Relaxed structures: P63mc Ru7B3(0001) on P-3m1 SrZn2As2(0001)

1 cell of Ru7B3(0001) on 3 of SrZn2As2(0001), with [2-1-10] along [1-100]; the film is strained by −2.4% and −2.4% in the plane and +2.3% along its normal. The learned potential PET-MAD placed the film on the substrate, for up to three pairs of terminations. DFT then relaxed up to 6 Å on each side of the interface, with the rest of the substrate held and the rest of the film rigid, and the same atoms of each slab alone.

The interface (24 As, 15 B, 35 Ru, 12 Sr and 24 Zn atoms), relaxed in r2SCAN+rVV10:
110
Lattice="0 7.2785 0 -6.3034 -3.6392 0 0 0 53.76" pbc="T T F"
Zn -4.203 -2.426 7.345
Zn -2.102 1.214 7.345
Zn -0.001 4.853 7.345
As -2.104 -1.214 7.693
As -4.205 2.425 7.693
As -0.003 2.425 7.693
Sr -4.202 0.004 9.799
Sr 0 0.004 9.799
Sr -2.101 3.643 9.799
As -4.202 -2.426 11.77
As -2.101 1.213 11.77
As 0 4.852 11.77
Zn -2.101 -1.213 12.49
Zn -4.202 2.426 12.49
Zn 0 2.426 12.49
Zn -4.202 -2.426 14.359
Zn -2.101 1.213 14.359
Zn 0 4.852 14.359
As -2.101 -1.213 15.079
As -4.202 2.426 15.079
As 0 2.426 15.079
Sr -4.202 0 17.048
Sr 0 0 17.048
Sr -2.101 3.639 17.048
As -4.202 -2.426 19.017
As -2.101 1.213 19.017
As 0 4.852 19.017
Zn -2.101 -1.213 19.737
Zn -4.202 2.426 19.737
Zn 0 2.426 19.737
Zn -4.202 -2.426 21.605
Zn -2.101 1.213 21.605
Zn 0 4.852 21.605
As -2.101 -1.213 22.326
As -4.202 2.426 22.326
As 0 2.426 22.326
Sr -4.202 0 24.295
Sr 0 0 24.295
Sr -2.101 3.639 24.295
As -4.202 -2.426 26.264
As -2.101 1.213 26.264
As 0 4.852 26.264
Zn -2.101 -1.213 26.984
Zn -4.202 2.426 26.984
Zn 0 2.426 26.984
Zn -4.202 -2.426 28.852
Zn -2.101 1.213 28.852
Zn 0 4.852 28.852
As -6.291 -1.231 29.575
As -4.189 2.469 29.556
As -2.119 6.033 29.572
Sr -4.196 0.163 31.456
Sr -0.105 7.156 31.539
Sr -1.956 3.516 31.651
As -4.207 -2.338 32.798
As -6.067 1.261 33.775
As -2.306 0.635 34.035
Zn -6.096 -1.75 34.292
Zn -2.561 5.242 34.624
Zn -4.466 3.625 34.709
Ru -4.299 1.326 35.578
Ru -0.512 6.527 35.562
Ru -0.47 3.76 35.827
Ru -1.718 1.533 36.156
Ru -5.428 -2.179 36.804
Ru -3.066 -0.807 36.803
Ru -3.036 3.758 36.82
B -5.021 2.952 36.941
B -5.07 -0.077 37.034
B -1.409 5.195 37.064
Ru -0.963 0.081 38.126
Ru -3.341 1.461 38.12
Ru -5.949 1.465 38.252
Ru -0.95 2.835 38.262
Ru -4.627 3.752 39.036
Ru -4.624 -0.826 39.076
Ru -2.29 5.106 39.094
B -6.241 -2.202 39.532
B -2.642 -0.068 39.511
B -2.666 3.012 39.531
Ru -4.365 1.486 40.574
Ru -0.403 3.779 40.615
Ru -0.405 6.48 40.57
Ru -1.729 1.481 40.69
Ru -5.373 -2.154 41.455
Ru -3.058 -0.827 41.452
Ru -3.064 3.785 41.454
B -5.037 -0.071 41.933
B -5.035 3.032 41.933
B -1.422 5.122 41.933
Ru -0.941 0.112 42.971
Ru -3.31 1.477 42.973
Ru -0.942 2.847 42.974
Ru -5.934 1.48 43.133
Ru -4.614 -0.804 43.906
Ru -4.613 3.765 43.902
Ru -2.271 5.119 43.902
B -6.247 -2.161 44.255
B -2.623 -0.067 44.257
B -2.623 3.024 44.255
Ru -1.725 1.48 45.421
Ru -4.31 1.48 45.452
Ru -0.437 3.717 45.453
Ru -0.435 6.52 45.453
Ru -5.398 -2.162 46.14
Ru -3.043 -0.805 46.142
Ru -3.043 3.761 46.139
B -4.992 -0.141 46.429
B -4.991 3.098 46.43
B -1.495 5.117 46.435

The strained slab of P63mc Ru7B3(0001) alone (15 B and 35 Ru atoms), relaxed in r2SCAN+rVV10:
50
Lattice="0 7.2785 0 -6.3034 -3.6392 0 0 0 24" pbc="T T F"
Ru -4.294 1.47 6.698
Ru -0.443 3.694 6.704
Ru -0.443 6.526 6.698
Ru -1.725 1.473 6.965
Ru -5.326 -2.168 7.694
Ru -3.077 -0.869 7.694
Ru -3.078 3.812 7.694
B -5.037 -0.07 7.847
B -5.038 3.012 7.843
B -1.405 5.112 7.847
Ru -0.953 0.131 9.037
Ru -3.272 1.47 9.037
Ru -0.954 2.809 9.041
Ru -5.928 1.471 9.138
Ru -4.611 -0.813 9.957
Ru -4.612 3.751 9.952
Ru -2.262 5.109 9.957
B -6.228 -2.169 10.401
B -2.627 -0.091 10.397
B -2.628 3.03 10.401
Ru -4.39 1.472 11.426
Ru -0.395 3.779 11.432
Ru -0.391 6.444 11.426
Ru -1.728 1.468 11.529
Ru -5.368 -2.162 12.321
Ru -3.053 -0.836 12.318
Ru -3.06 3.776 12.32
B -5.033 -0.08 12.799
B -5.03 3.024 12.799
B -1.418 5.113 12.799
Ru -0.936 0.103 13.837
Ru -3.306 1.469 13.839
Ru -0.937 2.838 13.84
Ru -5.93 1.471 13.999
Ru -4.609 -0.812 14.772
Ru -4.609 3.756 14.768
Ru -2.267 5.11 14.768
B -6.242 -2.169 15.121
B -2.618 -0.076 15.123
B -2.619 3.015 15.12
Ru -4.305 1.471 16.318
Ru -1.721 1.472 16.287
Ru -0.432 3.709 16.319
Ru -0.43 6.511 16.318
Ru -5.393 -2.171 17.006
Ru -3.038 -0.814 17.008
Ru -3.038 3.753 17.005
B -4.988 -0.15 17.295
B -4.986 3.09 17.296
B -1.49 5.109 17.301

The interface (24 As, 15 B, 35 Ru, 12 Sr and 24 Zn atoms), relaxed in r2SCAN+rVV10:
110
Lattice="0 7.2785 0 -6.3034 -3.6392 0 0 0 53.76" pbc="T T F"
Zn -4.203 -2.426 7.249
Zn -2.102 1.214 7.249
Zn -0.001 4.853 7.249
As -2.104 -1.214 7.597
As -4.205 2.425 7.597
As -0.003 2.425 7.597
Sr -4.202 0.004 9.703
Sr 0 0.004 9.703
Sr -2.101 3.643 9.703
As -4.202 -2.426 11.674
As -2.101 1.213 11.674
As 0 4.852 11.674
Zn -2.101 -1.213 12.394
Zn -4.202 2.426 12.394
Zn 0 2.426 12.394
Zn -4.202 -2.426 14.263
Zn -2.101 1.213 14.263
Zn 0 4.852 14.263
As -2.101 -1.213 14.983
As -4.202 2.426 14.983
As 0 2.426 14.983
Sr -4.202 0 16.952
Sr 0 0 16.952
Sr -2.101 3.639 16.952
As -4.202 -2.426 18.921
As -2.101 1.213 18.921
As 0 4.852 18.921
Zn -2.101 -1.213 19.641
Zn -4.202 2.426 19.641
Zn 0 2.426 19.641
Zn -4.202 -2.426 21.509
Zn -2.101 1.213 21.509
Zn 0 4.852 21.509
As -2.101 -1.213 22.23
As -4.202 2.426 22.23
As 0 2.426 22.23
Sr -4.202 0 24.199
Sr 0 0 24.199
Sr -2.101 3.639 24.199
As -4.202 -2.426 26.168
As -2.101 1.213 26.168
As 0 4.852 26.168
Zn -2.101 -1.213 26.888
Zn -4.202 2.426 26.888
Zn 0 2.426 26.888
Zn -4.202 -2.426 28.756
Zn -2.101 1.213 28.756
Zn 0 4.852 28.756
As -4.199 2.444 29.481
As -0.007 2.417 29.468
As -2.085 6.05 29.465
Sr -4.167 0.009 31.334
Sr -2.081 3.628 31.49
Sr -0.015 7.265 31.48
As -4.138 -2.27 33.339
As -2.176 1.076 33.401
As -6.028 1.158 33.44
Zn -0.093 2.266 33.872
Zn -1.49 6.258 34.625
Zn -2.849 3.819 34.968
Ru -4.088 1.476 35.108
Ru -4.389 -1.192 35.615
Ru -0.243 4.115 35.743
B -2.62 0.329 35.99
B -0.073 1.841 36.059
B -5.809 2.403 36.131
Ru -2.112 2.44 36.929
Ru -0.818 0.167 37.07
Ru -4.529 3.791 37.136
Ru -2.231 5.283 37.112
Ru -3.624 0.302 37.775
Ru -5.862 -1.043 37.919
Ru -5.935 1.643 38.134
B -3.907 -1.756 38.412
B -3.764 2.319 38.44
B -1.28 3.821 38.365
Ru -1.761 -1.01 39.487
Ru -1.751 1.69 39.474
Ru -5.695 3.98 39.503
Ru -3.071 4.009 39.577
Ru -4.405 -1.002 40.355
Ru -4.4 1.671 40.356
Ru -0.428 3.954 40.36
B -2.773 0.344 40.824
B -0.073 1.89 40.821
B -0.076 6.04 40.795
Ru -2.291 2.611 41.885
Ru -4.632 3.958 41.888
Ru -2.29 5.31 41.883
Ru -0.97 0.322 41.959
Ru -5.954 -1.036 42.76
Ru -3.609 0.32 42.758
Ru -5.954 1.675 42.76
B -3.984 -1.734 43.204
B -3.986 2.372 43.208
B -1.241 3.96 43.21
Ru -5.78 -3.323 44.264
Ru -1.72 -0.982 44.262
Ru -1.718 1.615 44.264
Ru -3.074 3.957 44.281
Ru -4.393 -1.031 45.17
Ru -4.392 1.666 45.174
Ru -0.426 3.958 45.174
B -6.301 -1.648 45.917
B -2.904 0.314 45.908
B 0 5.922 45.921
Ru -0.975 0.319 46.536
Ru -2.326 2.671 46.457
Ru -4.556 3.957 46.453
Ru -2.33 5.239 46.454

The strained slab of P63mc Ru7B3(0001) alone (15 B and 35 Ru atoms), relaxed in r2SCAN+rVV10:
50
Lattice="0 7.2785 0 -6.3034 -3.6392 0 0 0 24" pbc="T T F"
Ru -4.375 -0.993 6.671
Ru -4.382 1.593 6.671
Ru -0.316 3.937 6.667
B -2.677 0.304 6.806
B -0.043 1.818 6.807
B -0.05 6.057 6.807
Ru -2.229 2.561 7.68
Ru -4.609 3.94 7.708
Ru -2.224 5.319 7.676
Ru -0.922 0.299 7.863
Ru -5.906 -1.05 8.809
Ru -3.57 0.301 8.808
Ru -5.906 1.649 8.811
B -3.895 -1.82 9.128
B -3.895 2.421 9.129
B -1.286 3.939 9.125
Ru -1.728 1.685 10.188
Ru -5.643 3.94 10.196
Ru -1.728 6.197 10.187
Ru -3.038 3.94 10.318
Ru -4.36 -1.036 11.09
Ru -4.359 1.641 11.093
Ru -0.374 3.941 11.084
B -2.717 0.301 11.543
B -0.038 1.852 11.548
B -0.039 6.028 11.547
Ru -2.25 2.591 12.62
Ru -4.59 3.938 12.622
Ru -2.249 5.291 12.617
Ru -0.929 0.302 12.693
Ru -5.913 -1.055 13.494
Ru -3.568 0.3 13.492
Ru -5.913 1.656 13.495
B -3.943 -1.754 13.939
B -3.945 2.352 13.942
B -1.199 3.94 13.944
Ru -1.677 1.595 14.999
Ru -5.739 3.936 14.998
Ru -3.033 3.937 15.015
Ru -1.679 6.277 14.997
Ru -4.352 -1.05 15.905
Ru -4.351 1.646 15.909
Ru -0.385 3.938 15.909
B -2.863 0.294 16.642
B -6.26 -1.668 16.652
B -6.263 2.263 16.655
Ru -2.285 2.651 17.191
Ru -4.515 3.938 17.187
Ru -2.289 5.219 17.188
Ru -0.934 0.299 17.271
